Relaxed surfaces of SrCa2O3 (P-3m1)

Miller indices refer to the conventional cell with roughly a = 3.5 Å, c = 8.5 Å. A slab's termination, or an adsorbate's site, needn't be the most stable one. Unless it was free, the lattice is the bulk crystal's, which may come from another functional.

A (10-12) slab (10 Ca, 15 O and 5 Sr atoms), relaxed in r2SCAN:
30
Lattice="3.4724 0 0 0 10.4381 0 0 0 25.3644" pbc="T T F"
O 1.736 5.142 7.747
Sr 0 7.009 7.658
Ca 0 3.423 7.826
Ca 0 0.05 7.894
O 1.736 1.734 7.886
O 1.736 8.823 7.855
O 0 0.01 10.239
Ca 1.736 1.71 10.227
O 0 3.405 10.165
Sr 1.736 5.265 10.199
O 0 7.085 10.21
Ca 1.736 8.747 10.236
O 1.736 1.661 12.634
Sr 0 3.507 12.682
O 1.736 5.353 12.73
Ca 0 7.041 12.707
O 1.736 8.726 12.682
Ca 0 10.411 12.657
Ca 1.736 5.304 15.138
O 0 7.004 15.125
Ca 1.736 8.706 15.129
Sr 1.736 1.749 15.165
O 0 3.609 15.199
O 0 10.368 15.154
Ca 0 3.592 17.539
O 1.736 5.28 17.479
Ca 0 6.965 17.47
O 1.736 8.629 17.509
O 1.736 1.873 17.618
Sr 0 0.005 17.706
